Relaxed structures: Cmcm NbB(010) on Pbam Ca2SnO4(010)

5 cells of NbB(010) on 3 of Ca2SnO4(010), with [001] along [001]; the film is strained by +4.8% and +3.3% in the plane and −1.6% along its normal. The learned potential PET-MAD placed the film on the substrate, for up to three pairs of terminations. DFT then relaxed up to 6 Å on each side of the interface, with the rest of the substrate held and the rest of the film rigid, and the same atoms of each slab alone.

The interface (30 B, 24 Ca, 30 Nb, 48 O and 12 Sn atoms), relaxed in r2SCAN+rVV10:
144
Lattice="3.2679 0 0 0 17.2438 0 0 0 44.8" pbc="T T F"
O 1.634 0.706 7.141
Ca 0.001 2.175 7.144
O 1.634 6.454 7.141
Ca 0.001 7.923 7.144
O 1.634 12.202 7.141
Ca 0.001 13.671 7.144
O 1.634 3.589 8.12
O 1.634 9.336 8.12
O 1.634 15.085 8.12
Ca 0.001 5.294 8.269
Ca 0.001 11.042 8.269
Ca 0.001 16.79 8.269
O 3.267 1.556 9.589
O 3.267 7.304 9.589
O 3.267 13.052 9.589
Sn 1.634 2.86 10.025
Sn 1.634 8.608 10.025
Sn 1.634 14.356 10.025
O 0 4.165 10.499
O 0 9.913 10.499
O 0 15.661 10.499
Ca 0 0.403 11.782
Ca 0 6.151 11.782
Ca 0 11.899 11.782
O 1.634 2.088 11.894
O 1.634 7.836 11.894
O 1.634 13.584 11.894
O 1.634 4.962 12.993
O 1.634 10.71 12.993
O 1.634 16.458 12.993
Ca 0 3.277 13.105
Ca 0 9.024 13.105
Ca 0 14.773 13.105
O 0 1.305 14.388
O 0 7.053 14.388
O 0 12.801 14.388
Sn 1.634 0 14.864
Sn 1.634 5.748 14.864
Sn 1.634 11.496 14.864
O 0 4.443 15.339
O 0 10.191 15.339
O 0 15.939 15.339
Ca 0 2.471 16.622
Ca 0 8.219 16.622
Ca 0 13.967 16.622
O 1.634 0.786 16.734
O 1.634 6.534 16.734
O 1.634 12.282 16.734
O 1.634 3.66 17.833
O 1.634 9.408 17.833
O 1.634 15.156 17.833
Ca 0 5.345 17.945
Ca 0 11.093 17.945
Ca 0 16.841 17.945
O 0 1.569 19.229
O 0 7.317 19.229
O 0 13.065 19.229
Sn 1.634 2.874 19.704
Sn 1.634 8.622 19.704
Sn 1.634 14.37 19.704
O 0 4.189 20.173
O 0 9.919 20.159
O 0 15.697 20.186
Ca 0 6.158 21.441
Ca 0 11.901 21.402
Ca 0 0.444 21.496
O 1.634 13.582 21.517
O 1.634 2.151 21.631
O 1.634 7.838 21.586
Ca 0 14.814 22.613
O 1.634 10.719 22.659
O 1.634 16.536 22.704
O 1.634 5.114 22.812
Ca 0 9.112 22.803
Ca 0 3.335 22.929
O 3.268 12.807 23.63
O 3.268 1.024 24.405
O 3.267 7.481 24.387
Sn 1.634 11.806 24.366
Sn 1.633 6.08 24.679
Sn 1.634 16.976 24.7
O 3.268 15.566 24.753
O 3.267 10.065 25.091
O 3.267 3.433 25.157
Nb 3.267 1.976 26.441
Nb 3.267 8.63 26.477
Nb 3.267 4.86 26.68
Nb 3.267 11.664 26.696
Nb 3.267 15.175 26.752
B 1.633 17.084 27.308
B 1.633 6.771 27.465
B 1.633 10.125 27.55
B 1.633 13.53 27.486
B 1.633 3.318 27.574
B 3.267 17.084 28.241
B 3.267 6.752 28.358
B 3.267 3.314 28.492
B 3.267 10.123 28.466
B 3.267 13.536 28.488
Nb 1.633 1.537 29.086
Nb 1.633 8.43 29.138
Nb 1.633 15.341 29.113
Nb 1.633 5.049 29.169
Nb 1.633 11.859 29.186
Nb 3.267 17.054 30.946
Nb 3.267 3.248 30.986
Nb 3.267 6.709 30.979
Nb 3.267 10.146 31.001
Nb 3.267 13.591 30.996
B 1.633 1.531 31.685
B 1.633 4.98 31.685
B 1.633 8.429 31.685
B 1.633 11.877 31.685
B 1.633 15.326 31.685
B 3.267 1.532 32.739
B 3.267 4.98 32.739
B 3.267 8.429 32.739
B 3.267 11.878 32.739
B 3.267 15.327 32.739
Nb 1.633 3.257 33.434
Nb 1.633 6.706 33.434
Nb 1.633 10.155 33.434
Nb 1.633 13.604 33.434
Nb 1.633 17.052 33.434
Nb 0 1.53 35.269
Nb 0 4.978 35.269
Nb 0 8.427 35.269
Nb 0 11.876 35.269
Nb 0 15.325 35.269
B 1.633 3.255 35.967
B 1.633 6.704 35.967
B 1.633 10.153 35.967
B 1.633 13.602 35.967
B 1.633 17.05 35.967
B 3.266 3.252 36.978
B 3.266 6.7 36.978
B 3.266 10.149 36.978
B 3.266 13.598 36.978
B 3.266 17.047 36.978
Nb 1.632 1.532 37.631
Nb 1.632 4.98 37.631
Nb 1.632 8.429 37.631
Nb 1.632 11.878 37.631
Nb 1.632 15.327 37.631

The strained slab of Cmcm NbB(010) alone (30 B and 30 Nb atoms), relaxed in r2SCAN+rVV10:
60
Lattice="3.2679 0 0 0 17.2438 0 0 0 24" pbc="T T F"
Nb 3.263 1.828 6.55
Nb 3.263 5.277 6.55
Nb 3.263 8.726 6.55
Nb 3.263 12.175 6.55
Nb 3.263 15.623 6.55
B 1.629 0.104 7.183
B 1.629 3.553 7.183
B 1.629 7.001 7.183
B 1.629 10.45 7.183
B 1.629 13.899 7.183
B 3.263 0.104 8.225
B 3.263 3.553 8.225
B 3.263 7.001 8.225
B 3.263 10.45 8.225
B 3.263 13.899 8.225
Nb 1.629 1.828 8.908
Nb 1.629 5.277 8.908
Nb 1.629 8.726 8.908
Nb 1.629 12.174 8.908
Nb 1.629 15.623 8.908
Nb 3.263 0.104 10.776
Nb 3.263 3.553 10.776
Nb 3.263 7.002 10.776
Nb 3.263 10.451 10.776
Nb 3.263 13.899 10.776
B 1.629 1.828 11.475
B 1.629 5.277 11.475
B 1.629 8.726 11.475
B 1.629 12.175 11.475
B 1.629 15.623 11.475
B 3.263 1.829 12.529
B 3.263 5.277 12.529
B 3.263 8.726 12.529
B 3.263 12.175 12.529
B 3.263 15.624 12.529
Nb 1.629 0.106 13.225
Nb 1.629 3.554 13.225
Nb 1.629 7.003 13.225
Nb 1.629 10.452 13.225
Nb 1.629 13.901 13.225
Nb 3.264 1.827 15.06
Nb 3.264 5.275 15.06
Nb 3.264 8.724 15.06
Nb 3.264 12.173 15.06
Nb 3.264 15.622 15.06
B 1.628 0.103 15.757
B 1.628 3.552 15.757
B 1.628 7.001 15.757
B 1.628 10.45 15.757
B 1.628 13.899 15.757
B 3.261 0.1 16.768
B 3.261 3.549 16.768
B 3.261 6.997 16.768
B 3.261 10.446 16.768
B 3.261 13.895 16.768
Nb 1.628 1.829 17.421
Nb 1.628 5.277 17.421
Nb 1.628 8.726 17.421
Nb 1.628 12.175 17.421
Nb 1.628 15.624 17.421

The interface (30 B, 24 Ca, 30 Nb, 48 O and 12 Sn atoms), relaxed in r2SCAN+rVV10:
144
Lattice="3.2679 0 0 0 17.2438 0 0 0 44.8" pbc="T T F"
O 0 1.084 6.91
O 0 6.832 6.91
O 0 12.58 6.91
Sn 1.633 5.712 7.521
Sn 1.633 11.46 7.521
Sn 1.633 17.208 7.521
O 0 4.421 7.889
O 0 10.169 7.889
O 0 15.917 7.889
Ca 0 2.467 9.091
Ca 0 8.215 9.091
Ca 0 13.963 9.091
O 1.632 0.795 9.346
O 1.632 6.543 9.346
O 1.632 12.291 9.346
O 1.632 3.655 10.357
O 1.632 9.403 10.357
O 1.632 15.151 10.357
Ca 3.267 5.342 10.543
Ca 3.267 11.09 10.543
Ca 3.267 16.838 10.543
O 0 1.569 11.789
O 0 7.317 11.789
O 0 13.065 11.789
Sn 1.634 2.874 12.231
Sn 1.634 8.622 12.231
Sn 1.634 14.37 12.231
O 0 4.179 12.706
O 0 9.927 12.706
O 0 15.675 12.706
Ca 0 0.403 13.99
Ca 0 6.151 13.99
Ca 0 11.899 13.99
O 1.634 2.088 14.102
O 1.634 7.836 14.102
O 1.634 13.584 14.102
O 1.634 4.962 15.201
O 1.634 10.71 15.201
O 1.634 16.458 15.201
Ca 0 3.277 15.313
Ca 0 9.024 15.313
Ca 0 14.773 15.313
O 0 1.305 16.596
O 0 7.053 16.596
O 0 12.801 16.596
Sn 1.634 0 17.071
Sn 1.634 5.748 17.071
Sn 1.634 11.496 17.071
O 0 4.443 17.547
O 0 10.191 17.547
O 0 15.939 17.547
Ca 0 2.471 18.83
Ca 0 8.219 18.83
Ca 0 13.967 18.83
O 1.634 0.786 18.942
O 1.634 6.534 18.942
O 1.634 12.282 18.942
O 1.634 3.697 19.988
O 1.634 9.418 20.049
Ca 0 5.376 20.127
O 1.634 15.121 20.076
Ca 0 16.812 20.11
Ca 0 11.095 20.188
O 0.001 1.593 21.351
O 0.001 7.304 21.426
O 0.001 13.025 21.583
Sn 1.635 2.89 21.807
Sn 1.635 8.58 21.891
Sn 1.635 14.333 21.959
O 0.001 4.193 22.375
O 0.001 15.69 22.414
O 0.001 9.882 22.452
Ca 0.001 0.486 23.532
O 1.635 2.114 23.661
Ca 0.001 6.097 23.784
O 1.635 7.717 23.772
Ca 0.001 11.95 23.893
O 1.635 13.665 23.961
Ca 0.001 3.351 24.702
Ca 0.001 9.008 24.754
Ca 0.001 15.13 24.819
O 1.635 16.804 24.914
O 1.635 10.634 24.986
O 1.635 4.958 25.18
Nb 1.635 0.028 26.899
Nb 1.635 6.676 26.918
Nb 1.635 10.574 27.005
Nb 1.635 3.704 27.16
Nb 1.635 13.761 27.159
B 0.001 8.693 27.647
B 0.001 1.816 27.701
B 0.001 15.593 27.687
B 0.001 12.099 27.846
B 0.001 5.264 27.912
B 1.635 8.689 28.607
B 1.635 1.806 28.702
B 1.635 15.599 28.714
B 1.635 5.266 28.877
B 1.635 12.127 28.875
Nb 0.001 0.08 29.432
Nb 0.001 7.005 29.442
Nb 0.001 3.515 29.506
Nb 0.001 10.392 29.486
Nb 0.001 13.87 29.484
Nb 1.636 1.784 31.308
Nb 1.636 5.261 31.34
Nb 1.636 8.697 31.302
Nb 1.636 12.134 31.337
Nb 1.636 15.61 31.306
B 0.002 0.075 32.023
B 0.002 3.524 32.023
B 0.002 6.973 32.023
B 0.002 10.422 32.023
B 0.002 13.87 32.023
B 1.635 0.076 33.078
B 1.635 3.525 33.078
B 1.635 6.973 33.078
B 1.635 10.422 33.078
B 1.635 13.871 33.078
Nb 0.001 1.802 33.773
Nb 0.001 5.25 33.773
Nb 0.001 8.699 33.773
Nb 0.001 12.148 33.773
Nb 0.001 15.597 33.773
Nb 1.637 0.074 35.608
Nb 1.637 3.523 35.608
Nb 1.637 6.971 35.608
Nb 1.637 10.42 35.608
Nb 1.637 13.869 35.608
B 0.001 1.799 36.305
B 0.001 5.248 36.305
B 0.001 8.697 36.305
B 0.001 12.146 36.305
B 0.001 15.594 36.305
B 1.634 1.796 37.316
B 1.634 5.245 37.316
B 1.634 8.693 37.316
B 1.634 12.142 37.316
B 1.634 15.591 37.316
Nb 0.001 0.076 37.97
Nb 0.001 3.525 37.97
Nb 0.001 6.973 37.97
Nb 0.001 10.422 37.97
Nb 0.001 13.871 37.97

The interface (30 B, 24 Ca, 30 Nb, 48 O and 12 Sn atoms), relaxed in r2SCAN+rVV10:
144
Lattice="3.2679 0 0 0 17.2438 0 0 0 44.8" pbc="T T F"
O 1.631 3.879 6.835
O 1.631 9.627 6.835
O 1.631 15.375 6.835
Ca 3.266 5.237 7.072
Ca 3.266 10.985 7.072
Ca 3.266 16.733 7.072
O 0 1.515 8.141
O 0 7.263 8.141
O 0 13.011 8.141
Sn 1.634 2.851 8.571
Sn 1.634 8.599 8.571
Sn 1.634 14.347 8.571
O 3.267 4.139 9.151
O 3.267 9.887 9.151
O 3.267 15.635 9.151
Ca 0.001 0.41 10.393
Ca 0.001 6.158 10.393
Ca 0.001 11.906 10.393
O 1.634 2.075 10.453
O 1.634 7.823 10.453
O 1.634 13.571 10.453
O 1.633 4.96 11.57
O 1.633 10.708 11.57
O 1.633 16.456 11.57
Ca 0 3.277 11.666
Ca 0 9.024 11.666
Ca 0 14.773 11.666
O 0 1.305 12.95
O 0 7.053 12.95
O 0 12.801 12.95
Sn 1.634 0 13.425
Sn 1.634 5.748 13.425
Sn 1.634 11.496 13.425
O 0 4.443 13.9
O 0 10.191 13.9
O 0 15.939 13.9
Ca 0 2.471 15.183
Ca 0 8.219 15.183
Ca 0 13.967 15.183
O 1.634 0.786 15.295
O 1.634 6.534 15.295
O 1.634 12.282 15.295
O 1.634 3.66 16.395
O 1.634 9.408 16.395
O 1.634 15.156 16.395
Ca 0 5.345 16.506
Ca 0 11.093 16.506
Ca 0 16.841 16.506
O 0 1.569 17.79
O 0 7.317 17.79
O 0 13.065 17.79
Sn 1.634 2.874 18.265
Sn 1.634 8.622 18.265
Sn 1.634 14.37 18.265
O 0 4.179 18.74
O 0 9.927 18.74
O 0 15.675 18.74
Ca 0 6.151 20.006
Ca 0 11.918 20.016
Ca 0 0.393 20.058
O 1.634 2.083 20.129
O 1.634 7.833 20.125
O 1.634 13.601 20.142
O 1.634 4.982 21.195
O 1.634 10.72 21.186
Ca 0 3.289 21.274
Ca 0 9.041 21.263
Ca 0 14.793 21.348
O 1.634 16.475 21.288
O 0 7.03 22.615
O 0 1.302 22.669
O 3.268 12.741 22.658
Sn 1.634 5.714 23.097
Sn 1.633 11.404 23.099
Sn 1.634 0.001 23.201
O 0 4.43 23.416
O 3.267 10.092 23.45
O 0 15.932 23.595
Ca 0 8.128 24.63
Ca 0 2.638 24.675
Ca 0 13.909 24.734
O 1.634 1.102 25.011
O 1.634 12.268 24.98
O 1.634 6.487 25.055
Nb 1.634 5.213 26.91
Nb 1.634 11.887 26.969
Nb 1.634 1.404 27.054
Nb 1.634 8.4 27.224
Nb 1.634 15.403 27.196
B 0 3.273 27.664
B 0 13.584 27.728
B 0 10.211 27.791
B 0 6.713 27.855
B 0 17.083 27.86
B 1.634 3.283 28.646
B 1.634 6.665 28.825
B 1.634 10.204 28.805
B 1.634 13.585 28.753
B 1.634 17.099 28.891
Nb 0 1.577 29.511
Nb 0 4.963 29.46
Nb 0 8.459 29.508
Nb 0 11.899 29.511
Nb 0 15.323 29.505
Nb 1.634 3.267 31.326
Nb 1.634 13.603 31.346
Nb 1.634 6.698 31.352
Nb 1.634 10.178 31.353
Nb 1.634 17.071 31.365
B 0 1.542 32.053
B 0 4.991 32.053
B 0 8.44 32.053
B 0 11.888 32.053
B 0 15.337 32.053
B 1.634 1.542 33.107
B 1.634 4.991 33.107
B 1.634 8.44 33.107
B 1.634 11.889 33.107
B 1.634 15.338 33.107
Nb 0 3.268 33.803
Nb 0 6.717 33.803
Nb 0 10.166 33.803
Nb 0 13.614 33.803
Nb 0 17.063 33.803
Nb 1.635 1.54 35.638
Nb 1.635 4.989 35.638
Nb 1.635 8.438 35.638
Nb 1.635 11.887 35.638
Nb 1.635 15.335 35.638
B 3.267 3.266 36.335
B 3.267 6.715 36.335
B 3.267 10.164 36.335
B 3.267 13.612 36.335
B 3.267 17.061 36.335
B 1.633 3.262 37.346
B 1.633 6.711 37.346
B 1.633 10.16 37.346
B 1.633 13.609 37.346
B 1.633 17.058 37.346
Nb 3.267 1.542 37.999
Nb 3.267 4.991 37.999
Nb 3.267 8.44 37.999
Nb 3.267 11.889 37.999
Nb 3.267 15.338 37.999
